Relaxed structures: KNbO3/CaZr0.75Ti0.25O3 on CaZr0.75Ti0.25O3(001)

Each layer is strained to the substrate's lattice, and an alloy is one ordered cell. In a superlattice, the layers' middles were held while the interfaces relaxed.

Bulk KNbO3, strained in its (001) plane, started from a⁻a⁻c⁻ tilts (KNbO3), relaxed in r2SCAN:
{"group": "P4/mmm", "cell": {"a": 3.963, "c": 4.009}, "sites": [["K", "1b", 0, 0, 0.5], ["Nb", "1c", 0.5, 0.5, 0], ["O", "1d", 0.5, 0.5, 0.5], ["O", "2f", 0, 0.5, 0]]}

A superlattice of the two layers (11 Ca, 13 K, 13 Nb, 72 O, 3 Ti and 8 Zr atoms), relaxed in r2SCAN:
120
Lattice="5.604 0 0 0 5.604 0 0.0425 0.1682 47.8734" pbc="T T T"
Nb 2.739 2.79 0.028
Zr 0.006 5.577 0.022
O 3.948 1.263 0.398
O 4.383 3.985 0.42
O 0.489 0.195 2.018
Ca 5.577 2.6 2.008
Ca 2.811 5.356 2.029
O 2.355 2.943 2.063
O 3.892 1.195 3.61
O 4.41 3.921 3.593
Zr 5.595 0.038 3.989
Ti 2.84 2.83 3.981
O 1.691 4.417 4.332
O 1.209 1.695 4.36
Ca 2.753 0.31 5.867
O 3.351 2.661 5.879
Ca 0.075 3.083 5.878
O 5.023 5.421 5.956
O 1.101 1.777 7.48
O 1.734 4.576 7.496
Zr 0.015 0.061 7.933
Zr 2.817 2.863 7.933
O 3.901 1.15 8.369
O 4.534 3.949 8.385
O 0.598 0.288 9.924
Ca 5.567 2.642 9.982
O 2.285 3.059 9.992
Ca 2.874 5.412 9.987
O 3.944 1.298 11.512
O 4.41 4.021 11.505
Zr 0.023 0.092 11.899
Ti 2.825 2.894 11.899
O 1.24 1.766 12.293
O 1.706 4.49 12.286
Ca 2.776 0.375 13.811
O 3.365 2.729 13.806
Ca 0.083 3.146 13.816
O 5.053 5.5 13.874
O 1.122 1.824 15.381
O 1.731 4.631 15.44
Zr 2.831 2.926 15.835
Zr 0.015 0.14 15.872
O 3.885 1.2 16.284
O 4.536 4.015 16.344
O 0.575 0.397 17.864
O 2.297 3.075 17.899
Ca 2.856 5.491 17.94
Ca 5.536 2.757 18.003
O 3.937 1.43 19.463
O 4.328 4.155 19.533
Ti 2.714 2.933 19.746
Zr 5.619 0.165 19.835
O 1.597 4.495 20.02
O 1.142 1.915 20.186
K 2.815 0.253 21.804
Ca 0.036 3.2 21.807
O 3.17 2.968 21.854
O 5.44 5.598 21.914
O 1.336 1.65 23.628
Nb 2.886 3.06 23.744
O 1.473 4.357 23.69
Nb 0.03 0.271 23.856
O 4.166 1.468 23.905
O 4.336 4.257 23.93
K 2.853 0.142 25.845
O 0.133 0.17 25.815
O 2.79 2.955 25.839
K 0.06 2.965 25.852
O 4.265 1.593 27.809
Nb 2.85 2.872 27.796
O 4.25 4.406 27.803
O 1.442 1.591 27.858
O 1.456 4.399 27.854
Nb 0.057 5.679 27.86
K 2.85 0.148 29.844
O 0.035 0.17 29.832
K 0.045 2.948 29.844
O 2.86 2.976 29.843
Nb 0.043 0.168 31.837
O 1.443 1.57 31.837
O 4.245 1.569 31.838
Nb 2.845 2.97 31.837
O 1.444 4.372 31.837
O 4.246 4.371 31.838
O 0.044 0.168 33.842
K 2.844 0.168 33.842
K 0.043 2.97 33.842
O 2.844 2.97 33.842
Nb 0.043 0.168 35.846
O 1.443 1.57 35.847
O 4.245 1.569 35.846
Nb 2.845 2.97 35.846
O 1.444 4.372 35.847
O 4.246 4.371 35.846
O 0.042 0.168 37.851
K 2.845 0.168 37.851
K 0.042 2.97 37.851
O 2.846 2.97 37.851
O 1.439 1.616 39.849
Nb 2.845 2.892 39.84
O 1.457 4.412 39.847
O 4.253 1.615 39.861
O 4.237 4.413 39.859
Nb 0.046 5.691 39.861
O 0.065 0.18 41.841
K 2.847 0.185 41.848
K 0.048 2.985 41.848
O 2.829 2.986 41.868
O 4.244 1.567 43.819
Nb 2.857 3.08 43.84
O 4.254 4.361 43.821
Nb 0.042 0.282 43.87
O 1.461 1.562 43.888
O 1.449 4.356 43.89
K 2.844 0.232 45.82
O 5.563 0.169 45.81
K 0.041 3.035 45.812
O 2.96 2.976 45.919
O 1.2 1.918 47.816
O 1.769 4.642 47.842
